Relaxed crystal structures

Ag2CdSnSe2S2 (C2), relaxed in r2SCAN:
{"group": "C2", "cell": {"a": 8.435, "b": 11.657, "c": 6.068, "beta": 135.27}, "sites": [["Ag", "2a", 0, 0, 0], ["Sn", "2a", 0, 0.4855, 0], ["Ag", "2b", 0, 0.716, 0.5], ["Cd", "2b", 0, 0.2332, 0.5], ["S", "4c", 0.2609, 0.1075, -0.0089], ["Se", "4c", 0.7532, 0.8634, 0.4938]]}
